Relaxed crystal structures

KGeCl3 (R3c), relaxed in r2SCAN+rVV10:
{"group": "R3c", "cell": {"a": 7.803, "c": 16.287}, "sites": [["K", "6a", 0, 0, 0], ["Ge", "6a", 0, 0, 0.2439], ["Cl", "18b", 0.0983, 0.396, 0.3311]]}

KNO3 (R3m), relaxed in r2SCAN+rVV10:
{"group": "R3m", "cell": {"a": 5.435, "c": 8.353}, "sites": [["K", "3a", 0, 0, 0], ["N", "3a", 0, 0, 0.4269], ["O", "9b", 0.1332, 0.8668, 0.4252]]}

SrCS3 (R3c), relaxed in r2SCAN+rVV10:
{"group": "R3c", "cell": {"a": 6.28, "c": 19.426}, "sites": [["Sr", "6a", 0, 0, 0], ["C", "6a", 0, 0, 0.2061], ["S", "18b", 0.3116, 0.1227, 0.2028]]}

CoGaO3 (R3c), relaxed in r2SCAN+rVV10:
{"group": "R3c", "cell": {"a": 4.874, "c": 13.066}, "sites": [["Ga", "6a", 0, 0, 0.292], ["Co", "6a", 0, 0, -0.0035], ["O", "18b", 0.0375, 0.3588, 0.0675]]}

RuO4 (R3c), relaxed in r2SCAN+rVV10:
{"group": "R3c", "cell": {"a": 7.335, "c": 9.611}, "sites": [["Ru", "6a", 0, 0, 0], ["O", "6a", 0, 0, 0.1751], ["O", "18b", 0.2155, -0.002, -0.0584]]}

RuO4 (I-43m), no spin, relaxed in r2SCAN+rVV10:
{"group": "I-43m", "cell": {"a": 5.476}, "sites": [["Ru", "2a", 0, 0, 0], ["O", "8c", 0.1774, 0.1774, 0.1774]]}

KPS3 (R3c), relaxed in r2SCAN+rVV10:
{"group": "R3c", "cell": {"a": 6.846, "c": 20.46}, "sites": [["K", "6a", 0, 0, 0], ["P", "6a", 0, 0, 0.1974], ["S", "18b", 0.3265, 0.1333, 0.1946]]}

RbPS3 (R3m), relaxed in r2SCAN+rVV10:
{"group": "R3m", "cell": {"a": 6.968, "c": 10.208}, "sites": [["Rb", "3a", 0, 0, 0], ["P", "3a", 0, 0, 0.3796], ["S", "9b", 0.1612, 0.8388, 0.3735]]}

NaPS3 (R3c), relaxed in r2SCAN+rVV10:
{"group": "R3c", "cell": {"a": 6.474, "c": 20.571}, "sites": [["Na", "6a", 0, 0, 0], ["P", "6a", 0, 0, 0.2363], ["S", "18b", 0.3194, 0.0403, 0.2348]]}

NaPS3 (R3c), relaxed in r2SCAN:
{"group": "R3c", "cell": {"a": 6.518, "c": 21.12}, "sites": [["Na", "6a", 0, 0, 0], ["P", "6a", 0, 0, 0.2389], ["S", "18b", 0.3145, 0.0335, 0.2378]]}
